Relaxed crystal structures

Pd2InSe3 (P-3m1), relaxed in r2SCAN:
{"group": "P-3m1", "cell": {"a": 7.504, "c": 5.211}, "sites": [["Pd", "1a", 0, 0, 0], ["Pd", "3e", 0.5, 0, 0], ["In", "2d", "1/3", "2/3", 0.3579], ["Se", "6i", 0.1723, 0.8277, 0.7534]]}

PdSnSe2 (Pmn21), relaxed in r2SCAN:
{"group": "Pmn2_1", "cell": {"a": 4.009, "b": 8.708, "c": 5.053}, "sites": [["Pd", "2a", 0, 0.1766, 0], ["Sn", "2a", 0, 0.709, 0.1707], ["Se", "2a", 0, 0.3969, 0.3156], ["Se", "2a", 0, 0.9325, 0.7632]]}

PdSnSe2 (Pbcm), relaxed in r2SCAN:
{"group": "Pbcm", "cell": {"a": 5.071, "b": 9.04, "c": 7.944}, "sites": [["Pd", "4a", 0, 0, 0], ["Sn", "4d", 0.3626, 0.137, 0.25], ["Se", "4c", 0.733, 0.25, 0], ["Se", "4d", 0.2437, 0.4291, 0.25]]}

Pd3Se8 (R-3), relaxed in r2SCAN:
{"group": "R-3", "cell": {"a": 8.878, "c": 10.407}, "sites": [["Pd", "9d", 0.5, 0, 0.5], ["Se", "6c", 0, 0, 0.1126], ["Se", "18f", 0.0232, 0.264, 0.3718]]}

Cu2Pd3Se4 (P21/c), relaxed in r2SCAN:
{"group": "P2_1/c", "cell": {"a": 5.698, "b": 9.889, "c": 6.27, "beta": 115}, "sites": [["Cu", "4e", 0.3687, 0.1852, -0.0081], ["Pd", "2a", 0, 0, 0], ["Pd", "4e", 0.2671, 0.6324, 0.0019], ["Se", "4e", 0.0145, 0.6871, 0.2324], ["Se", "4e", 0.4665, 0.55, 0.7387]]}

Cu2Pd3Se4 (P21/c), relaxed in PBEsol:
{"group": "P2_1/c", "cell": {"a": 5.708, "b": 9.675, "c": 6.132, "beta": 116.07}, "sites": [["Cu", "4e", 0.392, 0.1927, 0.0284], ["Pd", "2a", 0, 0, 0], ["Pd", "4e", 0.2565, 0.629, -0.0056], ["Se", "4e", 0.0032, 0.6861, 0.2207], ["Se", "4e", 0.4705, 0.5556, 0.735]]}

BiPdSe (P213), relaxed in r2SCAN:
{"group": "P2_13", "cell": {"a": 6.497}, "sites": [["Bi", "4a", 0.3719, 0.3719, 0.3719], ["Pd", "4a", 0.0105, 0.0105, 0.0105], ["Se", "4a", 0.6184, 0.6184, 0.6184]]}
